Relaxed structures from a DFT study of a Ga dangling bond (backed by three N) near the interface of Al2SiO5 on GaN(0001)

They can include metastable forms and reference structures, such as a clean host or a free molecule. Learned potentials proposed many of the starting structures, and made any amorphous part.

A reaction's end (Al30FGa75H4N75O76Si15, net moment 1 μB), relaxed in r2SCAN:
276
Lattice="11.4785 0 0 -0.4415 11.47 0 0.5053 -0.5656 23.5528" pbc="T T T"
N 3.587 0.927 0.026
N 7.237 8.608 0.042
N 0.997 10.138 0.04
N 0.467 1.667 0.058
N 2.695 3.968 0.083
N 8.074 5.559 0.076
N 10.283 7.85 0.063
N 9.382 10.876 0.076
Ga 8.458 0.73 0.497
Ga 5.384 1.498 0.494
Ga 7.57 3.739 0.544
Ga 3.638 7.537 0.535
Ga 10.685 3.01 0.641
Ga 4.505 4.52 0.582
Ga 1.415 5.299 0.627
Ga 9.876 6.008 0.607
Ga 6.694 6.831 0.623
Ga 5.848 9.835 0.559
Ga 2.821 10.558 0.586
Ga 2.243 2.197 0.685
Ga 0.586 8.334 0.654
Ga 8.936 9.085 0.719
Ga -0.33 11.383 0.714
N 8.468 0.701 2.479
N 5.393 1.459 2.475
N 7.593 3.755 2.512
N 3.614 7.572 2.533
N 5.844 9.891 2.525
N 2.758 10.629 2.55
N 2.292 2.205 2.61
N 10.688 2.994 2.587
N 4.506 4.511 2.554
N 1.425 5.306 2.58
N 9.823 6.05 2.567
N 6.719 6.822 2.582
N 0.56 8.342 2.588
N 8.945 9.111 2.637
N -0.346 11.39 2.632
Ga 6.709 0.199 3.16
Ga 3.642 0.937 3.191
Ga 0.526 1.717 3.239
Ga 8.907 2.485 3.164
Ga 5.829 3.242 3.161
Ga 2.748 4.011 3.194
Ga 11.141 4.781 3.212
Ga 8.042 5.539 3.178
Ga 4.942 6.301 3.172
Ga 1.883 7.073 3.232
Ga 10.272 7.828 3.227
Ga 7.153 8.605 3.201
Ga 4.077 9.35 3.174
Ga 1.005 10.125 3.227
Ga 9.348 10.911 3.217
N 6.709 0.203 5.121
N 8.919 2.494 5.12
N 5.827 3.253 5.123
N 8.041 5.548 5.138
N 4.941 6.311 5.134
N 4.068 9.367 5.141
N 3.626 0.951 5.152
N 0.536 1.724 5.184
N 2.74 4.013 5.155
N 11.14 4.783 5.16
N 1.866 7.082 5.18
N 10.263 7.849 5.177
N 7.151 8.614 5.157
N 0.989 10.137 5.174
N 9.36 10.915 5.166
Ga 11.581 -0.064 5.801
Ga 8.47 0.723 5.767
Ga 5.386 1.478 5.774
Ga 2.309 2.233 5.806
Ga 10.682 3.001 5.782
Ga 7.591 3.762 5.764
Ga 4.505 4.533 5.776
Ga 1.428 5.293 5.798
Ga 9.81 6.056 5.774
Ga 6.701 6.82 5.767
Ga 3.638 7.586 5.802
Ga 0.552 8.361 5.822
Ga 8.919 9.12 5.785
Ga 5.823 9.889 5.781
Ga 2.754 10.638 5.812
N 8.473 0.74 7.71
N 5.373 1.49 7.723
N 10.689 3.007 7.734
N 7.589 3.768 7.719
N 4.495 4.545 7.733
N 1.428 5.305 7.748
N 9.817 6.062 7.719
N 6.692 6.825 7.723
N 8.919 9.13 7.748
N 5.816 9.898 7.738
N 11.582 -0.058 7.758
N 2.303 2.237 7.777
N 3.635 7.587 7.753
N 0.556 8.383 7.778
N 2.744 10.639 7.778
Ga 6.708 0.225 8.337
Ga 8.038 5.564 8.32
Ga 10.264 7.844 8.35
Ga 7.133 8.607 8.348
Ga 9.352 10.942 8.332
Ga 3.632 0.948 8.403
Ga 0.522 1.731 8.384
Ga 8.925 2.515 8.37
Ga 5.812 3.277 8.363
Ga 2.745 4.036 8.399
Ga 11.144 4.789 8.363
Ga 4.936 6.311 8.422
Ga 1.876 7.088 8.405
Ga 4.062 9.353 8.429
Ga 0.985 10.165 8.457
N 8.051 5.58 10.247
N 6.706 0.253 10.264
N 0.506 1.732 10.347
N 8.937 2.544 10.334
N 5.8 3.294 10.311
N 11.156 4.793 10.311
N 1.865 7.098 10.344
N 10.263 7.846 10.301
N 7.13 8.605 10.309
N 9.323 10.998 10.284
N 3.63 0.94 10.373
N 2.729 4.042 10.374
N 4.931 6.298 10.392
N 4.063 9.324 10.381
N 0.97 10.201 10.466
Ga 8.905 9.184 10.782
Ga 8.432 0.771 10.941
Ga 5.394 1.493 10.924
Ga 2.285 2.236 10.888
Ga 7.578 3.827 10.87
Ga 9.805 6.06 10.883
Ga 6.717 6.808 10.939
Ga 5.826 9.921 10.917
Ga 11.492 -0.027 11.023
Ga 10.698 3.038 10.979
Ga 1.415 5.337 10.977
Ga 0.541 8.369 10.96
Ga 4.489 4.534 11.059
Ga 3.611 7.557 11.135
Ga 2.804 10.617 11.109
H 9.351 8.883 12.508
O 6.028 10.356 12.629
O 2.248 2.053 12.748
O 7.52 3.805 12.72
O 9.759 5.529 12.685
O 6.87 6.412 12.722
O 8.363 1.059 12.823
O 5.455 1.791 12.79
O 0.739 8.256 12.773
O 11.1 0.337 12.887
O 11.133 3.118 12.88
O 4.151 4.149 12.924
O 1.161 5.458 12.881
O 3.493 7.109 12.907
O 3.313 10.421 12.867
F 9.318 7.944 13.005
Al 7.111 2.217 13.412
Al 0.629 1.736 13.515
Al 11.129 4.783 13.508
Al 3.873 2.195 13.601
Al 8.18 5.358 13.558
Al 9.517 0.129 13.867
Al 2.166 6.578 13.863
O 8.193 10.004 13.967
Si 6.499 10.031 14.1
Si 0.545 8.829 14.26
Al 6.369 6.987 14.355
Si 2.912 10.761 14.379
Si 4.283 4.704 14.469
O 1.381 10.189 14.474
O 5.951 8.607 14.597
O 3.499 0.857 14.652
O 8.09 6.874 14.793
Al 8.88 8.501 14.847
O 8.837 4.363 14.865
O 5.555 5.543 14.871
O 10.572 8.941 14.852
O 7.107 2.369 15.081
O 4.099 3.196 15.139
O 2.955 5.451 15.126
O 1.195 7.516 15.091
O 6.554 -0.333 15.184
O 0.802 1.683 15.188
O 11.22 5.23 15.276
O 9.725 0.72 15.442
O 3.6 10.244 15.843
Si 9.798 4.715 16.043
O 8.484 9.134 16.387
Al 0.1 6.75 16.452
Al 1.08 0.796 16.582
Si 6.697 2.412 16.582
Al 5.205 11.057 16.654
O 5.336 1.487 16.849
Al 3.664 2.357 16.757
O 10.132 3.341 16.89
O 0.773 10.551 16.9
Al 9.509 1.312 16.998
O 1.77 3.479 17.002
Al 2.777 5.005 16.995
O 9.717 6.081 16.961
O 6.627 3.869 17.222
O 2.709 0.949 17.297
O 1.468 6.153 17.426
Al 2.676 10.608 17.386
O 7.804 1.588 17.532
O 11.18 8.102 17.495
Al 0.244 3.211 17.749
O 4.027 3.857 17.744
O 3.893 6.59 17.703
O 6.704 6.762 17.745
Si 8.133 9.657 17.813
O 6.528 10.118 17.78
O 11.315 1.357 17.892
Si 0.409 9.403 18.007
O 9.391 -0.332 18.192
Al 8.435 6.72 18.213
O 2.049 9.039 18.202
O 4.218 10.794 18.22
Al 2.41 7.305 18.45
Si 5.316 6.885 18.537
Al 5.577 4.073 18.592
O 8.453 8.423 18.827
O 11.326 4.083 19.205
Al 5.439 10.053 19.228
O 11.265 10.183 19.242
Al 10.745 0.117 19.257
O 8.824 5.296 19.268
O 4.963 8.291 19.292
Al 7.543 1.717 19.389
O 9.164 2.531 19.47
O 6.204 2.806 19.639
O 5.376 5.567 19.56
Si 9.755 4.08 19.676
O 7.108 0.069 19.964
O 2.066 6.956 20.057
O 10.676 0.884 20.905
O 5.356 10.02 21.087
O 1.755 -0.371 21.307
O 1.415 2.561 21.301
O 10.105 3.813 21.308
O 2.326 4.721 21.305
O 9.389 7.293 21.3
O 6.358 7.485 21.345
O 8.048 9.849 21.346
O 7.656 1.959 21.353
O 4.608 2.607 21.414
O 2.932 9.04 21.361
Al 9.43 2.134 21.536
Si 6.24 2.926 21.516
O 6.702 4.468 21.502
Al 5.671 5.863 21.507
O 0.279 6.02 21.47
Si 2.421 6.348 21.498
O 4.054 6.672 21.506
Al 4.611 8.428 21.522
O 0.236 8.645 21.456
Si 6.763 10.799 21.48
Al 0.456 4.228 21.552
Al 7.933 8.131 21.691
Al 0.828 0.985 21.754
Al 3.047 3.2 21.79
Si 1.524 9.59 21.816
Si 10.875 7.313 21.858
H 4.042 0.364 22.558
H 8.543 5.006 22.609
H 9.889 10.233 22.61
N 7.18 -0.342 23.254
N 9.465 1.935 23.432
N 6.311 2.694 23.421
N 2.314 6.523 23.37
N 11.693 4.172 23.507
N 5.475 5.717 23.53
N 4.631 8.738 23.491

A reaction's end (Al30FGa75H4N75O76Si15, net moment 1 μB), relaxed in r2SCAN:
276
Lattice="11.4785 0 0 -0.4415 11.47 0 0.5053 -0.5656 23.5528" pbc="T T T"
N 3.586 0.923 0.032
N 0.995 10.135 0.043
N 0.463 1.663 0.059
N 2.69 3.963 0.086
N 8.07 5.553 0.084
N 10.28 7.845 0.065
N 7.237 8.603 0.056
N 9.381 10.869 0.083
Ga 8.458 0.723 0.503
Ga 5.384 1.491 0.497
Ga 3.637 7.535 0.536
Ga 10.682 3.006 0.645
Ga 7.567 3.732 0.552
Ga 4.502 4.515 0.584
Ga 1.41 5.294 0.628
Ga 9.875 6.003 0.61
Ga 6.692 6.824 0.632
Ga 5.847 9.834 0.566
Ga 2.818 10.553 0.592
Ga 2.239 2.192 0.688
Ga 0.583 8.33 0.657
Ga 8.937 9.079 0.73
Ga -0.331 11.379 0.72
N 8.471 0.688 2.487
N 5.396 1.446 2.481
N 7.596 3.742 2.52
N 3.615 7.562 2.536
N 5.847 9.881 2.534
N 2.291 2.193 2.615
N 10.688 2.981 2.595
N 4.507 4.499 2.556
N 1.424 5.296 2.583
N 9.825 6.04 2.572
N 6.721 6.811 2.59
N 0.561 8.333 2.593
N 8.947 9.1 2.647
N 2.757 10.618 2.557
N -0.346 11.379 2.639
Ga 6.714 0.188 3.173
Ga 3.643 0.926 3.196
Ga 8.91 2.47 3.177
Ga 5.831 3.23 3.164
Ga 2.748 3.998 3.197
Ga 11.141 4.769 3.218
Ga 8.046 5.527 3.186
Ga 4.943 6.289 3.176
Ga 1.884 7.062 3.235
Ga 10.274 7.816 3.237
Ga 7.156 8.594 3.211
Ga 4.079 9.34 3.179
Ga 1.004 10.115 3.239
Ga 9.351 10.898 3.231
Ga 0.527 1.702 3.252
N 6.72 0.186 5.137
N 8.924 2.469 5.136
N 5.834 3.235 5.125
N 8.049 5.529 5.147
N 4.946 6.293 5.136
N 4.072 9.353 5.146
N 3.631 0.934 5.157
N 0.538 1.698 5.199
N 2.742 3.992 5.157
N 11.143 4.764 5.166
N 1.869 7.065 5.183
N 10.268 7.832 5.188
N 7.158 8.597 5.166
N 0.989 10.123 5.19
N 9.365 10.892 5.18
Ga 11.575 -0.087 5.833
Ga 8.483 0.696 5.794
Ga 5.391 1.461 5.779
Ga 2.312 2.213 5.815
Ga 10.688 2.981 5.792
Ga 7.597 3.742 5.771
Ga 4.509 4.513 5.776
Ga 1.432 5.274 5.802
Ga 9.818 6.04 5.786
Ga 6.707 6.802 5.773
Ga 3.643 7.57 5.801
Ga 0.558 8.343 5.833
Ga 8.925 9.101 5.805
Ga 5.829 9.87 5.791
Ga 2.758 10.622 5.82
N 8.498 0.697 7.746
N 5.38 1.471 7.726
N 10.699 2.983 7.743
N 7.601 3.743 7.726
N 4.502 4.518 7.73
N 9.832 6.046 7.733
N 6.702 6.802 7.726
N 3.644 7.567 7.748
N 5.824 9.874 7.747
N 11.567 -0.093 7.803
N 2.305 2.208 7.786
N 1.436 5.28 7.751
N 0.568 8.36 7.79
N 8.928 9.097 7.771
N 2.749 10.62 7.786
Ga 6.714 0.206 8.34
Ga 8.05 5.543 8.323
Ga 3.641 0.927 8.413
Ga 0.524 1.702 8.403
Ga 8.937 2.486 8.378
Ga 5.821 3.256 8.368
Ga 2.753 4.01 8.401
Ga 11.153 4.764 8.37
Ga 4.943 6.285 8.412
Ga 1.892 7.061 8.403
Ga 10.281 7.825 8.374
Ga 7.141 8.582 8.366
Ga 4.068 9.33 8.431
Ga 9.349 10.881 8.42
Ga 0.995 10.141 8.476
N 8.072 5.564 10.249
N 6.709 0.24 10.258
N 8.951 2.504 10.336
N 5.814 3.276 10.315
N 11.164 4.764 10.319
N 1.894 7.06 10.337
N 10.308 7.826 10.332
N 7.132 8.574 10.321
N 3.64 0.919 10.384
N 0.501 1.69 10.366
N 2.742 4.01 10.371
N 4.939 6.266 10.368
N 4.072 9.299 10.383
N 9.299 10.871 10.426
N 0.994 10.176 10.487
Ga 5.403 1.476 10.938
Ga 2.287 2.208 10.892
Ga 7.598 3.806 10.862
Ga 9.825 6.043 10.888
Ga 6.713 6.777 10.934
Ga 8.905 9.03 10.906
Ga 5.835 9.902 10.902
Ga 8.424 0.739 10.966
Ga 10.703 3.01 10.991
Ga 1.431 5.303 10.974
Ga 0.596 8.336 10.979
Ga 11.496 -0.07 11.075
Ga 4.501 4.516 11.065
Ga 3.642 7.525 11.131
Ga 2.826 10.597 11.121
H 10.614 9.672 12.387
F 8.816 8.249 12.586
O 5.976 10.428 12.594
O 7.566 3.832 12.707
O 9.788 5.646 12.716
O 6.789 6.344 12.704
O 8.345 1.131 12.821
O 5.449 1.825 12.796
O 2.244 2.092 12.754
O 1.017 8.161 12.787
O 11.088 0.429 12.912
O 11.117 3.161 12.89
O 4.157 4.163 12.933
O 1.181 5.453 12.87
O 3.579 7.058 12.906
O 3.296 10.408 12.886
Al 7.097 2.275 13.413
Al 0.636 1.801 13.537
Al 11.138 4.827 13.509
Al 8.188 5.409 13.538
Al 3.869 2.24 13.612
Al 2.146 6.662 13.796
Al 9.505 0.244 13.876
O 8.157 10.167 13.922
Si 6.476 10.121 14.059
Si 0.572 8.821 14.207
Al 6.342 7.015 14.305
Si 2.884 10.787 14.383
Si 4.255 4.763 14.469
O 6.013 8.662 14.543
O 10.51 8.891 14.476
O 1.339 10.214 14.458
O 3.482 0.883 14.642
Al 8.805 8.592 14.644
O 8.1 6.941 14.677
O 8.818 4.416 14.867
O 5.522 5.602 14.903
O 6.49 -0.27 15.15
O 7.093 2.419 15.082
O 4.073 3.245 15.149
O 2.92 5.503 15.114
O 1.165 7.545 15.108
O 0.821 1.74 15.207
O 11.222 5.24 15.28
O 9.733 0.818 15.447
O 3.569 10.268 15.844
Si 9.793 4.738 16.039
O 8.557 9.209 16.257
Al 0.091 6.76 16.447
Al 5.633 -0.379 16.642
Al 1.089 0.851 16.601
Si 6.688 2.444 16.585
O 5.324 1.523 16.85
Al 3.658 2.402 16.767
O 10.124 3.375 16.904
O 0.775 10.601 16.895
Al 9.507 1.361 17.016
O 1.764 3.517 17.022
Al 2.767 5.047 16.984
O 9.715 6.102 16.956
O 6.629 3.895 17.236
O 2.718 0.986 17.316
O 1.451 6.186 17.443
O 11.155 8.172 17.391
Al 2.675 10.64 17.399
O 7.79 1.608 17.529
O 4.021 3.897 17.749
O 3.884 6.618 17.706
O 6.701 6.772 17.726
Si 8.161 9.679 17.697
O 6.544 10.129 17.714
Al 11.717 3.248 17.768
O 11.321 1.394 17.909
Si 0.397 9.435 17.976
O 9.404 -0.306 18.138
Al 8.432 6.731 18.188
O 2.031 9.062 18.198
O 4.235 10.804 18.213
Si 5.319 6.899 18.525
Al 2.405 7.331 18.46
Al 5.572 4.089 18.6
O 8.48 8.451 18.715
Al 10.734 0.126 19.244
O 11.316 4.101 19.235
Al 5.482 10.062 19.2
O 11.248 10.187 19.226
O 8.816 5.315 19.264
O 4.987 8.309 19.28
Al 7.531 1.723 19.383
O 9.15 2.544 19.464
O 6.189 2.808 19.641
O 5.383 5.588 19.559
Si 9.736 4.095 19.685
O 7.132 0.057 19.941
O 2.063 6.971 20.066
O 10.663 0.888 20.899
O 5.362 10.03 21.073
O 1.741 -0.371 21.305
O 7.644 1.948 21.348
O 1.404 2.562 21.302
O 10.079 3.817 21.316
O 2.325 4.723 21.302
O 9.385 7.304 21.295
O 8.05 9.843 21.345
O 4.599 2.601 21.42
O 6.358 7.492 21.352
O 2.934 9.054 21.362
Al 9.418 2.132 21.539
Si 6.229 2.923 21.518
Al 0.443 4.228 21.541
O 6.693 4.466 21.501
Al 5.67 5.87 21.506
O 0.269 6.019 21.468
Si 2.424 6.349 21.5
O 4.054 6.682 21.505
Al 4.613 8.442 21.52
O 0.235 8.645 21.458
Si 6.769 10.799 21.473
Al 7.93 8.131 21.714
Al 0.816 0.985 21.753
Al 3.038 3.199 21.792
Si 1.521 9.592 21.817
Si 10.87 7.314 21.858
H 4.041 0.358 22.564
H 8.538 4.997 22.616
H 9.89 10.225 22.617
N 7.182 -0.346 23.253
N 9.46 1.929 23.435
N 6.309 2.689 23.423
N 2.313 6.52 23.371
N 11.688 4.168 23.505
N 5.473 5.714 23.532
N 4.631 8.739 23.493

A reaction's end (Al30FGa75H4N75O76Si15, net moment 1 μB), relaxed in r2SCAN:
276
Lattice="11.4785 0 0 -0.4415 11.47 0 0.5053 -0.5656 23.5528" pbc="T T T"
N 3.59 0.923 0.018
N 10.284 7.843 0.05
N 7.242 8.604 0.041
N 0.999 10.134 0.029
N 0.47 1.662 0.053
N 2.697 3.963 0.073
N 8.074 5.551 0.071
N 9.385 10.868 0.071
Ga 8.461 0.719 0.501
Ga 5.387 1.493 0.487
Ga 7.572 3.733 0.55
Ga 3.639 7.532 0.536
Ga 10.69 3.006 0.642
Ga 4.507 4.517 0.573
Ga 1.414 5.293 0.615
Ga 9.879 6 0.599
Ga 6.698 6.825 0.624
Ga 0.588 8.328 0.645
Ga 5.853 9.833 0.562
Ga 2.819 10.556 0.587
Ga 2.246 2.192 0.681
Ga 8.942 9.078 0.721
Ga -0.328 11.377 0.712
N 8.471 0.685 2.478
N 5.396 1.445 2.467
N 7.596 3.74 2.513
N 4.509 4.497 2.543
N 3.615 7.559 2.526
N 5.847 9.879 2.525
N 2.757 10.617 2.547
N 2.292 2.191 2.605
N 10.689 2.98 2.587
N 1.424 5.293 2.568
N 9.826 6.037 2.559
N 6.722 6.809 2.579
N 0.562 8.33 2.578
N 8.948 9.098 2.637
N -0.346 11.376 2.629
Ga 6.714 0.188 3.163
Ga 3.645 0.924 3.188
Ga 0.527 1.7 3.244
Ga 8.91 2.466 3.17
Ga 5.831 3.226 3.157
Ga 2.748 3.997 3.186
Ga 11.141 4.766 3.21
Ga 8.047 5.524 3.177
Ga 4.945 6.286 3.167
Ga 1.882 7.059 3.224
Ga 10.275 7.812 3.226
Ga 7.156 8.592 3.204
Ga 4.078 9.339 3.17
Ga 1.004 10.112 3.229
Ga 9.351 10.896 3.224
N 6.718 0.184 5.128
N 3.629 0.93 5.149
N 8.922 2.463 5.13
N 5.831 3.229 5.119
N 2.737 3.988 5.147
N 8.047 5.524 5.14
N 4.943 6.288 5.129
N 4.067 9.349 5.135
N 0.533 1.695 5.192
N 11.14 4.759 5.159
N 1.865 7.06 5.173
N 10.267 7.827 5.178
N 7.155 8.593 5.163
N 0.985 10.119 5.18
N 9.362 10.89 5.174
Ga 11.573 -0.09 5.825
Ga 8.478 0.692 5.791
Ga 5.388 1.454 5.773
Ga 2.307 2.207 5.802
Ga 10.684 2.977 5.787
Ga 7.595 3.735 5.761
Ga 4.504 4.505 5.76
Ga 1.428 5.271 5.791
Ga 9.816 6.036 5.775
Ga 6.705 6.795 5.759
Ga 3.637 7.567 5.785
Ga 0.555 8.341 5.824
Ga 8.926 9.099 5.792
Ga 5.822 9.871 5.776
Ga 2.752 10.619 5.812
N 5.375 1.461 7.728
N 10.688 2.979 7.746
N 7.594 3.736 7.724
N 4.491 4.504 7.72
N 1.426 5.276 7.745
N 9.826 6.041 7.731
N 6.693 6.792 7.725
N 3.634 7.564 7.738
N 5.81 9.876 7.737
N 11.563 -0.095 7.799
N 8.487 0.694 7.753
N 2.296 2.2 7.777
N 0.562 8.357 7.787
N 8.929 9.097 7.765
N 2.738 10.614 7.782
Ga 6.707 0.198 8.347
Ga 8.05 5.53 8.301
Ga 7.135 8.589 8.316
Ga 3.631 0.92 8.403
Ga 0.516 1.698 8.394
Ga 8.928 2.481 8.381
Ga 5.815 3.246 8.354
Ga 2.738 3.997 8.382
Ga 11.146 4.759 8.364
Ga 4.92 6.272 8.373
Ga 1.882 7.056 8.391
Ga 10.278 7.82 8.362
Ga 4.055 9.328 8.42
Ga 9.348 10.885 8.413
Ga 0.985 10.139 8.477
N 6.701 0.222 10.284
N 5.808 3.264 10.311
N 11.153 4.762 10.327
N 8.062 5.556 10.252
N 1.891 7.052 10.332
N 10.301 7.819 10.336
N 7.123 8.569 10.277
N 3.628 0.912 10.381
N 0.488 1.69 10.366
N 8.934 2.505 10.359
N 2.72 3.995 10.357
N 4.907 6.242 10.359
N 4.059 9.293 10.38
N 9.301 10.871 10.44
N 0.975 10.171 10.508
Ga 6.669 6.77 10.76
Ga 8.896 9.038 10.829
Ga 5.386 1.467 10.928
Ga 2.274 2.195 10.886
Ga 7.581 3.801 10.861
Ga 9.823 6.037 10.887
Ga 5.82 9.887 10.889
Ga 8.419 0.732 10.98
Ga 10.696 3.006 10.991
Ga 4.47 4.481 11.027
Ga 1.427 5.298 10.963
Ga 0.594 8.328 10.964
Ga 11.493 -0.059 11.078
Ga 3.628 7.528 11.124
Ga 2.813 10.594 11.125
F 8.826 8.317 12.568
O 6.04 10.213 12.621
O 7.475 3.918 12.733
O 9.779 5.64 12.742
O 6.943 6.669 12.69
H 7.63 7.396 12.675
O 8.322 1.139 12.846
O 5.438 1.815 12.794
O 2.232 2.082 12.753
O 1.002 8.169 12.776
O 11.076 0.394 12.93
O 11.109 3.157 12.904
O 4.143 4.155 12.905
O 1.201 5.456 12.875
O 3.599 7.077 12.906
O 3.343 10.451 12.889
Al 7.068 2.293 13.414
Al 0.623 1.78 13.536
Al 11.166 4.825 13.506
Al 3.853 2.229 13.605
Al 8.226 5.363 13.61
Al 2.167 6.673 13.788
Al 9.499 0.259 13.906
O 8.167 10.165 14.025
Si 6.487 10.104 14.123
Si 0.59 8.827 14.2
Si 4.274 4.748 14.43
O 1.361 10.217 14.44
Si 2.901 10.801 14.385
Al 6.377 7.053 14.531
O 10.537 8.889 14.493
O 3.471 0.897 14.664
O 8.145 6.964 14.71
O 5.618 5.537 14.763
Al 8.865 8.64 14.768
O 6.036 8.683 14.753
O 8.814 4.4 14.933
O 6.461 -0.228 15.129
O 7.077 2.445 15.077
O 4.084 3.252 15.134
O 2.993 5.536 15.11
O 1.194 7.55 15.102
O 0.814 1.737 15.208
O 11.234 5.245 15.278
O 9.728 0.832 15.481
O 3.579 10.277 15.846
Si 9.828 4.74 16.07
Al 0.125 6.768 16.444
O 8.632 9.211 16.365
Al 5.635 -0.351 16.646
Al 1.086 0.835 16.592
Si 6.683 2.459 16.583
O 5.317 1.542 16.848
Al 3.642 2.412 16.764
O 10.165 3.377 16.919
O 0.784 10.587 16.88
Al 9.515 1.395 17.05
O 1.798 3.521 17.001
Al 2.805 5.059 16.98
O 9.737 6.114 16.963
O 6.635 3.916 17.224
O 2.712 0.988 17.318
O 1.484 6.189 17.429
O 11.178 8.161 17.406
Al 2.684 10.647 17.399
O 7.781 1.613 17.518
O 4.038 3.905 17.746
O 3.912 6.622 17.675
O 6.724 6.791 17.65
O 6.557 10.155 17.717
Al 0.285 3.24 17.776
Si 8.167 9.704 17.777
O 11.346 1.392 17.915
Si 0.413 9.433 17.977
O 9.397 -0.282 18.199
Al 8.447 6.74 18.202
O 2.05 9.068 18.196
O 4.24 10.824 18.212
Si 5.352 6.914 18.488
Al 2.437 7.339 18.451
Al 5.588 4.094 18.599
O 8.447 8.451 18.781
O 11.342 4.102 19.231
O 8.829 5.305 19.247
O 5.011 8.321 19.225
Al 5.48 10.075 19.2
O 11.257 10.191 19.216
Al 10.758 0.14 19.262
Al 7.547 1.726 19.383
O 9.177 2.536 19.405
O 5.431 5.613 19.524
O 6.204 2.812 19.627
Si 9.752 4.082 19.666
O 7.117 0.069 19.947
O 2.072 6.963 20.047
O 10.678 0.896 20.907
O 5.363 10.021 21.065
O 1.747 -0.374 21.29
O 7.672 1.974 21.325
O 1.419 2.559 21.285
O 10.085 3.805 21.296
O 2.334 4.723 21.285
O 9.389 7.304 21.28
O 6.36 7.505 21.339
O 2.938 9.048 21.348
O 8.055 9.85 21.332
O 4.612 2.612 21.4
O 0.27 6.016 21.448
O 0.241 8.64 21.44
Si 6.242 2.932 21.511
Al 0.454 4.227 21.526
O 6.698 4.476 21.482
Al 5.682 5.881 21.504
Si 2.434 6.349 21.486
O 4.064 6.682 21.479
Al 4.615 8.445 21.541
Si 6.768 10.796 21.471
Al 9.436 2.128 21.561
Al 7.937 8.137 21.7
Al 0.836 0.987 21.754
Al 3.05 3.201 21.781
Si 10.875 7.311 21.845
Si 1.526 9.589 21.806
H 4.043 0.357 22.549
H 8.54 4.995 22.603
H 9.893 10.226 22.605
N 7.184 -0.343 23.241
N 9.466 1.927 23.44
N 6.317 2.691 23.404
N 2.32 6.52 23.352
N 11.693 4.165 23.486
N 5.478 5.717 23.518
N 4.634 8.737 23.491
